Relaxed structures from a DFT study of these cases:
- SiH4 adsorbed on bare Ge(100), with buckled dimers (p(2×2))
- the reaction SiH4 → SiH3* + H* on bare Ge(100), with buckled dimers (p(2×2))

They can include metastable forms and reference structures, such as a clean host or a free molecule. Learned potentials proposed many of the starting structures, and made any amorphous part.

A slab (Ge56H20Si), relaxed in r2SCAN+rVV10 with the first 32 atoms held:
77
Lattice="11.3135 0 0 0 11.3135 0 0 0 27.5" pbc="T T F"
H 3.683 0.842 6.007
H 9.322 0.855 6
H 4.815 1.974 6.007
H 10.459 1.992 6
H 0.855 3.665 6
H 6.498 3.683 6.007
H 1.992 4.802 6
H 7.63 4.815 6.007
H 3.665 6.511 6
H 9.34 6.498 6.007
H 4.802 7.648 6
H 10.472 7.63 6.007
H 0.842 9.34 6.007
H 6.511 9.322 6
H 1.974 10.472 6.007
H 7.648 10.459 6
Ge 2.828 0 6.938
Ge 8.485 0 6.938
Ge 0 2.828 6.938
Ge 5.657 2.828 6.938
Ge 2.828 5.657 6.938
Ge 8.485 5.657 6.938
Ge 0 8.485 6.938
Ge 5.657 8.485 6.938
Ge 1.414 1.414 8.352
Ge 7.071 1.414 8.352
Ge 4.243 4.243 8.352
Ge 9.899 4.243 8.352
Ge 1.414 7.071 8.352
Ge 7.071 7.071 8.352
Ge 4.243 9.899 8.352
Ge 9.899 9.899 8.352
Ge 11.301 0.007 9.757
Ge 8.529 2.783 9.761
Ge 2.783 2.874 9.756
Ge 0.009 5.648 9.761
Ge 5.649 5.669 9.757
Ge 2.874 8.441 9.761
Ge 8.442 8.529 9.759
Ge 5.666 11.304 9.76
Ge 4.218 1.438 11.073
Ge 7.093 4.226 11.076
Ge 9.878 7.094 11.082
Ge 1.431 9.878 11.076
Ge 9.92 1.388 11.263
Ge 1.394 4.263 11.262
Ge 4.269 7.05 11.263
Ge 7.052 9.918 11.262
Ge 5.662 2.829 12.45
Ge 8.491 5.653 12.469
Ge 0.004 8.481 12.471
Ge 2.827 11.308 12.451
Ge 0.008 2.815 12.716
Ge 2.841 5.649 12.716
Ge 5.664 8.484 12.725
Ge 8.486 11.306 12.725
Ge 7.087 1.578 14.023
Ge 4.08 9.884 14.023
Ge 1.58 1.441 14.054
Ge 4.215 4.075 14.054
Ge 9.754 4.194 14.054
Ge 7.228 7.093 14.066
Ge 1.466 7.218 14.055
Ge 9.876 9.741 14.068
Ge 6.354 4.948 14.834
Ge 10.648 6.324 14.83
Ge 0.707 10.615 14.836
Ge 4.981 0.677 14.918
Ge 3.252 2.404 15.695
Ge 8.038 3.25 15.654
Ge 8.964 8.004 15.66
Ge 2.408 8.933 15.655
H 6.076 9.152 16.55
H 7.822 10.898 16.555
H 5.489 0.169 16.775
Si 6.546 10.426 17.129
H 6.578 10.388 18.609

A slab (Ge56H20Si), relaxed in r2SCAN+rVV10 with the first 32 atoms held:
77
Lattice="11.3135 0 0 0 11.3135 0 0 0 27.5" pbc="T T F"
H 3.683 0.842 6.007
H 9.322 0.855 6
H 4.815 1.974 6.007
H 10.459 1.992 6
H 0.855 3.665 6
H 6.498 3.683 6.007
H 1.992 4.802 6
H 7.63 4.815 6.007
H 3.665 6.511 6
H 9.34 6.498 6.007
H 4.802 7.648 6
H 10.472 7.63 6.007
H 0.842 9.34 6.007
H 6.511 9.322 6
H 1.974 10.472 6.007
H 7.648 10.459 6
Ge 2.828 0 6.938
Ge 8.485 0 6.938
Ge 0 2.828 6.938
Ge 5.657 2.828 6.938
Ge 2.828 5.657 6.938
Ge 8.485 5.657 6.938
Ge 0 8.485 6.938
Ge 5.657 8.485 6.938
Ge 1.414 1.414 8.352
Ge 7.071 1.414 8.352
Ge 4.243 4.243 8.352
Ge 9.899 4.243 8.352
Ge 1.414 7.071 8.352
Ge 7.071 7.071 8.352
Ge 4.243 9.899 8.352
Ge 9.899 9.899 8.352
Ge 11.304 0.009 9.76
Ge 8.53 2.783 9.756
Ge 2.784 2.874 9.761
Ge 0.012 5.65 9.757
Ge 5.648 5.666 9.76
Ge 2.872 8.441 9.759
Ge 8.44 8.529 9.761
Ge 5.664 11.302 9.757
Ge 4.22 1.431 11.078
Ge 7.094 4.217 11.074
Ge 9.883 7.093 11.075
Ge 1.436 9.877 11.081
Ge 9.92 1.394 11.262
Ge 1.395 4.27 11.263
Ge 4.262 7.052 11.263
Ge 7.044 9.92 11.263
Ge 8.486 5.663 12.449
Ge 2.822 0.002 12.47
Ge 5.648 2.829 12.456
Ge 11.31 8.49 12.471
Ge 8.472 0.009 12.715
Ge 11.306 2.843 12.715
Ge 2.827 5.665 12.727
Ge 5.65 8.487 12.725
Ge 4.225 4.083 14.032
Ge 7.235 7.087 14.022
Ge 1.562 1.466 14.054
Ge 7.099 1.581 14.056
Ge 9.734 4.218 14.052
Ge 1.439 7.231 14.069
Ge 9.849 9.754 14.053
Ge 4.085 9.878 14.067
Ge 4.959 0.709 14.835
Ge 10.606 6.357 14.833
Ge 0.666 10.65 14.83
Ge 6.335 4.982 14.923
Ge 3.274 2.404 15.659
Ge 8.065 3.252 15.696
Ge 8.907 8.038 15.652
Ge 2.349 8.968 15.661
H 5.24 7.816 16.551
H 3.492 6.081 16.667
H 5.828 5.488 16.817
Si 4.792 6.557 17.18
H 4.806 6.644 18.658

A slab (Ge56H20Si), relaxed in r2SCAN+rVV10 with the first 32 atoms held:
77
Lattice="11.3135 0 0 0 11.3135 0 0 0 27.5" pbc="T T F"
H 3.683 0.842 6.007
H 9.322 0.855 6
H 4.815 1.974 6.007
H 10.459 1.992 6
H 0.855 3.665 6
H 6.498 3.683 6.007
H 1.992 4.802 6
H 7.63 4.815 6.007
H 3.665 6.511 6
H 9.34 6.498 6.007
H 4.802 7.648 6
H 10.472 7.63 6.007
H 0.842 9.34 6.007
H 6.511 9.322 6
H 1.974 10.472 6.007
H 7.648 10.459 6
Ge 2.828 0 6.938
Ge 8.485 0 6.938
Ge 0 2.828 6.938
Ge 5.657 2.828 6.938
Ge 2.828 5.657 6.938
Ge 8.485 5.657 6.938
Ge 0 8.485 6.938
Ge 5.657 8.485 6.938
Ge 1.414 1.414 8.352
Ge 7.071 1.414 8.352
Ge 4.243 4.243 8.352
Ge 9.899 4.243 8.352
Ge 1.414 7.071 8.352
Ge 7.071 7.071 8.352
Ge 4.243 9.899 8.352
Ge 9.899 9.899 8.352
Ge 11.305 0.008 9.761
Ge 8.531 2.783 9.756
Ge 2.784 2.873 9.76
Ge 0.011 5.65 9.757
Ge 5.648 5.666 9.76
Ge 2.872 8.442 9.759
Ge 8.44 8.529 9.761
Ge 5.664 11.301 9.757
Ge 4.219 1.429 11.076
Ge 7.095 4.219 11.074
Ge 9.883 7.093 11.077
Ge 1.436 9.877 11.083
Ge 9.92 1.394 11.262
Ge 1.394 4.27 11.262
Ge 4.262 7.053 11.263
Ge 7.044 9.92 11.263
Ge 5.65 2.826 12.449
Ge 2.822 0.003 12.473
Ge 8.485 5.664 12.453
Ge 11.31 8.49 12.473
Ge 8.472 0.008 12.715
Ge 11.305 2.843 12.715
Ge 2.827 5.664 12.725
Ge 5.649 8.487 12.726
Ge 4.227 4.08 14.021
Ge 7.234 7.09 14.028
Ge 1.56 1.468 14.055
Ge 7.097 1.581 14.054
Ge 9.733 4.217 14.054
Ge 1.437 7.229 14.069
Ge 9.849 9.754 14.055
Ge 4.084 9.876 14.07
Ge 4.957 0.71 14.835
Ge 10.605 6.356 14.837
Ge 0.665 10.651 14.832
Ge 6.333 4.98 14.919
Ge 3.277 2.411 15.653
Ge 8.061 3.252 15.695
Ge 8.908 8.04 15.657
Ge 2.346 8.967 15.662
H 3.504 6.081 16.542
H 5.258 7.816 16.632
H 5.83 5.477 16.799
Si 4.77 6.526 17.159
H 4.696 6.522 18.638

A slab (Ge56H20Si), relaxed in r2SCAN+rVV10 with the first 32 atoms held:
77
Lattice="11.3135 0 0 0 11.3135 0 0 0 27.5" pbc="T T F"
H 3.683 0.842 6.007
H 9.322 0.855 6
H 4.815 1.974 6.007
H 10.459 1.992 6
H 0.855 3.665 6
H 6.498 3.683 6.007
H 1.992 4.802 6
H 7.63 4.815 6.007
H 3.665 6.511 6
H 9.34 6.498 6.007
H 4.802 7.648 6
H 10.472 7.63 6.007
H 0.842 9.34 6.007
H 6.511 9.322 6
H 1.974 10.472 6.007
H 7.648 10.459 6
Ge 2.828 0 6.938
Ge 8.485 0 6.938
Ge 0 2.828 6.938
Ge 5.657 2.828 6.938
Ge 2.828 5.657 6.938
Ge 8.485 5.657 6.938
Ge 0 8.485 6.938
Ge 5.657 8.485 6.938
Ge 1.414 1.414 8.352
Ge 7.071 1.414 8.352
Ge 4.243 4.243 8.352
Ge 9.899 4.243 8.352
Ge 1.414 7.071 8.352
Ge 7.071 7.071 8.352
Ge 4.243 9.899 8.352
Ge 9.899 9.899 8.352
Ge 11.305 0.009 9.76
Ge 8.53 2.783 9.756
Ge 2.784 2.874 9.761
Ge 0.012 5.65 9.757
Ge 5.648 5.666 9.76
Ge 2.872 8.441 9.759
Ge 8.44 8.529 9.761
Ge 5.664 11.302 9.757
Ge 4.221 1.431 11.076
Ge 7.096 4.219 11.074
Ge 9.884 7.094 11.077
Ge 1.437 9.878 11.082
Ge 9.92 1.393 11.261
Ge 1.394 4.27 11.263
Ge 4.261 7.051 11.263
Ge 7.044 9.919 11.263
Ge 2.824 0.004 12.47
Ge 5.651 2.828 12.452
Ge 8.486 5.664 12.453
Ge 11.31 8.493 12.471
Ge 8.471 0.008 12.715
Ge 11.306 2.841 12.715
Ge 2.827 5.664 12.727
Ge 5.649 8.486 12.726
Ge 4.225 4.078 14.026
Ge 7.231 7.087 14.027
Ge 1.56 1.463 14.053
Ge 7.097 1.579 14.055
Ge 9.733 4.214 14.055
Ge 1.435 7.229 14.067
Ge 9.846 9.752 14.055
Ge 4.084 9.876 14.069
Ge 4.957 0.707 14.835
Ge 10.604 6.354 14.835
Ge 0.664 10.647 14.829
Ge 6.331 4.979 14.923
Ge 3.274 2.404 15.655
Ge 8.062 3.25 15.696
Ge 8.907 8.036 15.656
Ge 2.346 8.965 15.661
H 3.509 6.083 16.579
H 5.254 7.825 16.622
H 5.837 5.49 16.818
Si 4.78 6.541 17.175
H 4.721 6.563 18.655

A slab (Ge56H20Si), relaxed in r2SCAN+rVV10 with the first 32 atoms held:
77
Lattice="11.3135 0 0 0 11.3135 0 0 0 27.5" pbc="T T F"
H 3.683 0.842 6.007
H 9.322 0.855 6
H 4.815 1.974 6.007
H 10.459 1.992 6
H 0.855 3.665 6
H 6.498 3.683 6.007
H 1.992 4.802 6
H 7.63 4.815 6.007
H 3.665 6.511 6
H 9.34 6.498 6.007
H 4.802 7.648 6
H 10.472 7.63 6.007
H 0.842 9.34 6.007
H 6.511 9.322 6
H 1.974 10.472 6.007
H 7.648 10.459 6
Ge 2.828 0 6.938
Ge 8.485 0 6.938
Ge 0 2.828 6.938
Ge 5.657 2.828 6.938
Ge 2.828 5.657 6.938
Ge 8.485 5.657 6.938
Ge 0 8.485 6.938
Ge 5.657 8.485 6.938
Ge 1.414 1.414 8.352
Ge 7.071 1.414 8.352
Ge 4.243 4.243 8.352
Ge 9.899 4.243 8.352
Ge 1.414 7.071 8.352
Ge 7.071 7.071 8.352
Ge 4.243 9.899 8.352
Ge 9.899 9.899 8.352
Ge 11.306 0.01 9.758
Ge 8.531 2.783 9.76
Ge 2.783 2.873 9.757
Ge 0.008 5.649 9.759
Ge 5.647 5.665 9.757
Ge 2.873 8.44 9.76
Ge 8.439 8.53 9.757
Ge 5.665 11.305 9.76
Ge 4.217 1.436 11.078
Ge 7.091 4.221 11.076
Ge 9.875 7.096 11.076
Ge 1.436 9.881 11.078
Ge 9.923 1.391 11.263
Ge 1.392 4.262 11.26
Ge 4.268 7.048 11.261
Ge 7.049 9.92 11.261
Ge 2.83 -0.001 12.469
Ge 5.657 2.824 12.462
Ge 8.486 5.651 12.456
Ge 0.005 8.486 12.457
Ge 0.004 2.826 12.721
Ge 2.832 5.651 12.714
Ge 5.665 8.478 12.721
Ge 8.493 11.304 12.719
Ge 7.106 1.559 14.05
Ge 9.737 4.218 14.029
Ge 1.446 7.233 14.021
Ge 1.567 1.442 14.064
Ge 4.216 4.088 14.056
Ge 7.239 7.101 14.057
Ge 9.87 9.733 14.06
Ge 4.094 9.86 14.058
Ge 4.969 0.686 14.841
Ge 6.358 4.962 14.826
Ge 0.697 10.609 14.833
Ge 10.654 6.324 14.903
Ge 8.043 3.272 15.649
Ge 3.281 2.38 15.665
Ge 8.924 8.046 15.697
Ge 2.382 8.91 15.654
H 0.103 5.837 16.696
H 0.254 3.425 16.884
Si 0.064 4.664 17.666
H 10.064 4.708 18.339
H 1.18 4.902 18.608

A slab (Ge56H20Si), relaxed in r2SCAN+rVV10 with the first 32 atoms held:
77
Lattice="11.3135 0 0 0 11.3135 0 0 0 27.5" pbc="T T F"
H 3.683 0.842 6.007
H 9.322 0.855 6
H 4.815 1.974 6.007
H 10.459 1.992 6
H 0.855 3.665 6
H 6.498 3.683 6.007
H 1.992 4.802 6
H 7.63 4.815 6.007
H 3.665 6.511 6
H 9.34 6.498 6.007
H 4.802 7.648 6
H 10.472 7.63 6.007
H 0.842 9.34 6.007
H 6.511 9.322 6
H 1.974 10.472 6.007
H 7.648 10.459 6
Ge 2.828 0 6.938
Ge 8.485 0 6.938
Ge 0 2.828 6.938
Ge 5.657 2.828 6.938
Ge 2.828 5.657 6.938
Ge 8.485 5.657 6.938
Ge 0 8.485 6.938
Ge 5.657 8.485 6.938
Ge 1.414 1.414 8.352
Ge 7.071 1.414 8.352
Ge 4.243 4.243 8.352
Ge 9.899 4.243 8.352
Ge 1.414 7.071 8.352
Ge 7.071 7.071 8.352
Ge 4.243 9.899 8.352
Ge 9.899 9.899 8.352
Ge 11.307 0.012 9.757
Ge 8.53 2.784 9.761
Ge 2.784 2.872 9.759
Ge 0.009 5.647 9.76
Ge 5.646 5.664 9.757
Ge 2.873 8.44 9.761
Ge 8.439 8.53 9.757
Ge 5.665 11.304 9.761
Ge 4.223 1.439 11.082
Ge 7.089 4.222 11.078
Ge 9.875 7.095 11.074
Ge 1.439 9.885 11.078
Ge 9.926 1.393 11.263
Ge 1.395 4.261 11.263
Ge 4.263 7.043 11.263
Ge 7.05 9.919 11.262
Ge 0.007 8.486 12.45
Ge 5.662 2.826 12.471
Ge 8.486 5.651 12.455
Ge 2.839 11.311 12.473
Ge 0.007 2.826 12.726
Ge 2.83 5.648 12.726
Ge 5.665 8.469 12.717
Ge 8.497 11.305 12.716
Ge 9.734 4.221 14.03
Ge 1.426 7.23 14.022
Ge 1.573 1.437 14.069
Ge 7.117 1.558 14.053
Ge 4.22 4.083 14.07
Ge 7.238 7.097 14.058
Ge 9.873 9.733 14.054
Ge 4.094 9.842 14.057
Ge 4.987 0.66 14.831
Ge 6.366 4.957 14.838
Ge 0.699 10.604 14.833
Ge 10.634 6.329 14.923
Ge 3.31 2.346 15.663
Ge 8.059 3.27 15.658
Ge 8.909 8.062 15.698
Ge 2.376 8.902 15.654
H 2.161 5.22 16.522
H 0.405 3.491 16.629
H 11.156 5.832 16.81
Si 0.903 4.778 17.155
H 0.996 4.776 18.633

A slab (Ge56H20Si), relaxed in r2SCAN+rVV10 with the first 32 atoms held:
77
Lattice="11.3135 0 0 0 11.3135 0 0 0 27.5" pbc="T T F"
H 3.683 0.842 6.007
H 9.322 0.855 6
H 4.815 1.974 6.007
H 10.459 1.992 6
H 0.855 3.665 6
H 6.498 3.683 6.007
H 1.992 4.802 6
H 7.63 4.815 6.007
H 3.665 6.511 6
H 9.34 6.498 6.007
H 4.802 7.648 6
H 10.472 7.63 6.007
H 0.842 9.34 6.007
H 6.511 9.322 6
H 1.974 10.472 6.007
H 7.648 10.459 6
Ge 2.828 0 6.938
Ge 8.485 0 6.938
Ge 0 2.828 6.938
Ge 5.657 2.828 6.938
Ge 2.828 5.657 6.938
Ge 8.485 5.657 6.938
Ge 0 8.485 6.938
Ge 5.657 8.485 6.938
Ge 1.414 1.414 8.352
Ge 7.071 1.414 8.352
Ge 4.243 4.243 8.352
Ge 9.899 4.243 8.352
Ge 1.414 7.071 8.352
Ge 7.071 7.071 8.352
Ge 4.243 9.899 8.352
Ge 9.899 9.899 8.352
Ge 11.308 0.005 9.763
Ge 8.521 2.792 9.756
Ge 2.787 2.869 9.756
Ge 0.014 5.648 9.758
Ge 5.642 5.672 9.76
Ge 2.874 8.44 9.763
Ge 8.444 8.527 9.757
Ge 5.665 11.3 9.758
Ge 4.222 1.431 11.074
Ge 7.085 4.227 11.078
Ge 9.882 7.091 11.074
Ge 1.439 9.874 11.091
Ge 9.915 1.399 11.25
Ge 1.406 4.271 11.259
Ge 4.261 7.053 11.274
Ge 7.042 9.908 11.26
Ge 5.614 2.856 12.442
Ge 8.455 5.699 12.439
Ge 2.826 0.009 12.474
Ge 11.303 8.487 12.474
Ge 0.009 2.824 12.699
Ge 2.837 5.646 12.739
Ge 5.667 8.478 12.74
Ge 8.489 11.306 12.7
Ge 7.017 1.511 13.985
Ge 9.803 4.298 13.981
Ge 1.561 1.453 14.069
Ge 4.259 4.097 14.057
Ge 7.216 7.054 14.056
Ge 1.453 7.231 14.065
Ge 9.859 9.754 14.07
Ge 4.084 9.864 14.065
Ge 0.688 10.625 14.846
Ge 4.89 0.706 14.865
Ge 10.61 6.425 14.862
Ge 6.137 5.177 15.221
Ge 7.907 3.409 15.269
Ge 3.248 2.438 15.669
Ge 8.875 8.065 15.67
Ge 2.38 8.936 15.674
H 5.814 5.5 16.693
H 9.694 1.641 17.214
Si 8.65 2.684 17.402
H 7.521 2.104 18.174
H 9.234 3.822 18.155
